Relaxed surfaces of Pd3AgAu5 (P31m)

Miller indices refer to the conventional cell with roughly a = 5.0 Å, c = 7.0 Å. A slab's termination, or an adsorbate's site, needn't be the most stable one. Unless it was free, the lattice is the bulk crystal's, which may come from another functional.

A (0001) slab with O added as an adsorbate (Ag6Au30OPd18), relaxed in r2SCAN with the first 27 atoms held:
55
Lattice="0 8.6235 0 -7.4682 4.3118 0 0 0 25.9126" pbc="T T F"
Au -1.662 2.879 5.937
Au -4.144 4.312 5.937
Au -6.641 5.744 5.937
Au -1.662 5.744 5.937
Au -4.152 7.191 5.937
Au -6.633 8.624 5.937
Au -1.654 8.624 5.937
Au -4.152 10.056 5.937
Au -6.641 11.503 5.937
Pd -0.833 1.443 8.235
Pd -3.323 2.868 8.235
Pd -5.801 4.312 8.235
Pd -0.823 4.312 8.235
Pd -3.323 5.755 8.235
Pd -5.812 7.18 8.235
Pd -0.833 7.18 8.235
Pd -3.312 8.624 8.235
Pd -5.812 10.067 8.235
Ag 0 0 10.512
Au -2.489 1.437 10.498
Au -4.979 2.875 10.498
Au 0 2.875 10.498
Ag -2.489 4.312 10.512
Au -4.979 5.749 10.498
Au 0 5.749 10.498
Au -2.489 7.186 10.498
Ag -4.979 8.624 10.512
Au -1.658 2.877 12.884
Au -4.148 4.314 12.884
Au -6.64 5.746 12.877
Au -1.662 5.746 12.918
Au -4.145 7.18 12.881
Au -6.646 8.623 12.881
Au -1.657 8.622 12.881
Au -4.15 10.059 12.873
Au -6.641 11.5 12.881
Pd -3.314 2.884 15.15
Pd -3.332 8.613 15.148
Pd -5.811 10.044 15.148
Pd -0.814 1.43 15.167
Pd -5.823 4.322 15.167
Pd -0.84 4.296 15.197
Pd -3.328 5.732 15.197
Pd -5.808 7.188 15.151
Pd -0.816 7.209 15.173
Au -0.042 2.971 17.445
Au -4.874 5.761 17.445
Au -2.468 7.204 17.413
Au -7.463 10.088 17.413
Au -2.507 10.057 17.383
Au -4.973 11.481 17.383
Ag -2.488 4.314 17.503
Ag -4.969 8.64 17.474
Ag -0.028 8.576 17.565
O -6.541 5.917 18.7

A (0001) slab with O added as an adsorbate (Ag6Au30OPd18), relaxed in r2SCAN with the first 27 atoms held:
55
Lattice="0 8.6235 0 -7.4682 4.3118 0 0 0 25.9126" pbc="T T F"
Ag 0 0 5.9
Ag -2.489 4.312 5.9
Ag -4.979 8.624 5.9
Au -2.489 1.437 5.972
Au -4.979 2.875 5.972
Au 0 2.875 5.972
Au -4.979 5.749 5.972
Au 0 5.749 5.972
Au -2.489 7.186 5.972
Pd -0.826 1.43 8.232
Pd -3.315 2.881 8.232
Pd -5.817 4.312 8.232
Pd -0.838 4.312 8.232
Pd -3.315 5.742 8.232
Pd -5.805 7.193 8.232
Pd -0.826 7.193 8.232
Pd -3.327 8.624 8.232
Pd -5.805 10.054 8.232
Au -1.66 2.876 10.512
Au -4.148 4.312 10.512
Au -6.639 5.748 10.512
Au -1.66 5.748 10.512
Au -4.15 7.187 10.512
Au -6.637 8.624 10.512
Au -1.658 8.624 10.512
Au -4.15 10.06 10.512
Au -6.639 11.499 10.512
Au -2.489 1.437 12.894
Au -0.004 2.878 12.892
Ag -2.488 4.308 12.891
Au -4.979 5.749 12.88
Au 0 5.749 12.923
Au -2.485 7.188 12.892
Ag -4.977 8.627 12.891
Ag -0.004 8.624 12.891
Au -4.98 11.493 12.892
Pd -5.799 4.306 15.142
Pd -3.319 5.76 15.142
Pd -5.818 7.181 15.142
Pd -0.846 1.441 15.168
Pd -3.315 2.859 15.168
Pd -0.83 4.301 15.183
Pd -0.839 7.191 15.183
Pd -3.308 8.635 15.168
Pd -5.8 10.066 15.183
Au -4.151 4.331 17.417
Au -6.621 5.742 17.417
Au -1.662 5.747 17.447
Au -4.164 7.175 17.417
Au -6.636 8.622 17.447
Au -6.638 11.501 17.447
Au -1.601 2.973 17.505
Au -1.603 8.523 17.505
Au -4.264 10.062 17.505
O -2.489 1.437 18.678

A (0001) slab with O2H added as an adsorbate (Ag6Au30HO2Pd18), relaxed in r2SCAN with the first 27 atoms held:
57
Lattice="0 8.6235 0 -7.4682 4.3118 0 0 0 25.9126" pbc="T T F"
Au -1.662 2.879 5.937
Au -4.144 4.312 5.937
Au -6.641 5.744 5.937
Au -1.662 5.744 5.937
Au -4.152 7.191 5.937
Au -6.633 8.624 5.937
Au -1.654 8.624 5.937
Au -4.152 10.056 5.937
Au -6.641 11.503 5.937
Pd -0.833 1.443 8.235
Pd -3.323 2.868 8.235
Pd -5.801 4.312 8.235
Pd -0.823 4.312 8.235
Pd -3.323 5.755 8.235
Pd -5.812 7.18 8.235
Pd -0.833 7.18 8.235
Pd -3.312 8.624 8.235
Pd -5.812 10.067 8.235
Ag 0 0 10.512
Au -2.489 1.437 10.498
Au -4.979 2.875 10.498
Au 0 2.875 10.498
Ag -2.489 4.312 10.512
Au -4.979 5.749 10.498
Au 0 5.749 10.498
Au -2.489 7.186 10.498
Ag -4.979 8.624 10.512
Au -1.66 2.872 12.877
Au -4.146 4.308 12.874
Au -6.633 5.747 12.876
Au -1.66 5.742 12.874
Au -4.154 7.191 12.915
Au -6.639 8.619 12.878
Au -1.664 8.617 12.876
Au -4.148 10.058 12.878
Au -6.638 11.494 12.873
Pd -5.81 4.304 15.146
Pd -0.826 7.182 15.146
Pd -0.822 1.42 15.154
Pd -3.3 2.869 15.169
Pd -0.84 4.288 15.171
Pd -3.306 5.723 15.156
Pd -5.821 7.19 15.186
Pd -3.32 8.635 15.187
Pd -5.798 10.038 15.15
Au -4.961 5.712 17.412
Au -2.473 7.148 17.411
Au -7.389 7.16 17.432
Au -7.452 10.046 17.394
Au -2.51 9.975 17.426
Au -4.981 11.475 17.396
Ag -2.508 4.335 17.49
Ag -4.971 8.603 17.5
Ag -7.443 12.886 17.456
O -1.326 2.225 19.183
O -1.951 3.441 19.711
H -2.681 3.064 20.224

A (0001) slab with O2H added as an adsorbate (Ag6Au30HO2Pd18), relaxed in r2SCAN with the first 27 atoms held:
57
Lattice="0 8.6235 0 -7.4682 4.3118 0 0 0 25.9126" pbc="T T F"
Au -1.662 2.879 5.937
Au -4.144 4.312 5.937
Au -6.641 5.744 5.937
Au -1.662 5.744 5.937
Au -4.152 7.191 5.937
Au -6.633 8.624 5.937
Au -1.654 8.624 5.937
Au -4.152 10.056 5.937
Au -6.641 11.503 5.937
Pd -0.833 1.443 8.235
Pd -3.323 2.868 8.235
Pd -5.801 4.312 8.235
Pd -0.823 4.312 8.235
Pd -3.323 5.755 8.235
Pd -5.812 7.18 8.235
Pd -0.833 7.18 8.235
Pd -3.312 8.624 8.235
Pd -5.812 10.067 8.235
Ag 0 0 10.512
Au -2.489 1.437 10.498
Au -4.979 2.875 10.498
Au 0 2.875 10.498
Ag -2.489 4.312 10.512
Au -4.979 5.749 10.498
Au 0 5.749 10.498
Au -2.489 7.186 10.498
Ag -4.979 8.624 10.512
Au -1.658 2.879 12.883
Au -4.151 4.313 12.874
Au -6.64 5.748 12.879
Au -1.653 5.744 12.911
Au -4.15 7.186 12.87
Au -6.639 8.624 12.877
Au -1.658 8.62 12.875
Au -4.15 10.063 12.871
Au -6.637 11.503 12.877
Pd -3.32 2.896 15.146
Pd -3.338 8.612 15.137
Pd -5.808 10.054 15.149
Pd -0.825 1.428 15.167
Pd -5.832 4.327 15.176
Pd -0.818 4.288 15.197
Pd -3.313 5.74 15.153
Pd -5.816 7.188 15.165
Pd -0.814 7.212 15.174
Au -0.045 2.923 17.446
Au -4.894 5.752 17.398
Au -2.483 7.207 17.409
Au -7.465 10.088 17.418
Au -2.552 10.06 17.372
Au -4.992 11.502 17.4
Ag -2.493 4.316 17.494
Ag -4.991 8.631 17.46
Ag -0.029 8.611 17.549
O -7.345 5.949 19.265
O -5.965 5.825 19.715
H -5.856 6.637 20.232

A (0001) slab with O2H added as an adsorbate (Ag6Au30HO2Pd18), relaxed in r2SCAN with the first 27 atoms held:
57
Lattice="0 8.6235 0 -7.4682 4.3118 0 0 0 25.9126" pbc="T T F"
Au -1.662 2.879 5.937
Au -4.144 4.312 5.937
Au -6.641 5.744 5.937
Au -1.662 5.744 5.937
Au -4.152 7.191 5.937
Au -6.633 8.624 5.937
Au -1.654 8.624 5.937
Au -4.152 10.056 5.937
Au -6.641 11.503 5.937
Pd -0.833 1.443 8.235
Pd -3.323 2.868 8.235
Pd -5.801 4.312 8.235
Pd -0.823 4.312 8.235
Pd -3.323 5.755 8.235
Pd -5.812 7.18 8.235
Pd -0.833 7.18 8.235
Pd -3.312 8.624 8.235
Pd -5.812 10.067 8.235
Ag 0 0 10.512
Au -2.489 1.437 10.498
Au -4.979 2.875 10.498
Au 0 2.875 10.498
Ag -2.489 4.312 10.512
Au -4.979 5.749 10.498
Au 0 5.749 10.498
Au -2.489 7.186 10.498
Ag -4.979 8.624 10.512
Au -1.66 2.876 12.881
Au -4.149 4.309 12.876
Au -6.639 5.748 12.882
Au -1.662 5.749 12.88
Au -4.156 7.181 12.889
Au -6.637 8.622 12.883
Au -1.659 8.626 12.88
Au -4.15 10.063 12.874
Au -6.637 11.499 12.873
Pd -0.828 7.205 15.146
Pd -3.342 8.611 15.14
Pd -0.816 1.446 15.175
Pd -3.306 2.891 15.163
Pd -5.821 4.31 15.159
Pd -0.838 4.303 15.176
Pd -3.306 5.726 15.165
Pd -5.834 7.189 15.189
Pd -5.799 10.048 15.153
Au -4.971 2.875 17.41
Au -4.952 5.732 17.409
Au -2.485 7.187 17.404
Au -2.523 10.027 17.38
Au -7.453 10.108 17.383
Ag -7.465 4.315 17.491
Ag -2.492 4.319 17.533
Au -7.443 7.173 17.456
Ag -4.975 8.622 17.491
O -0.284 3.135 19.539
O -1.585 3.718 19.773
H -2.08 2.957 20.113
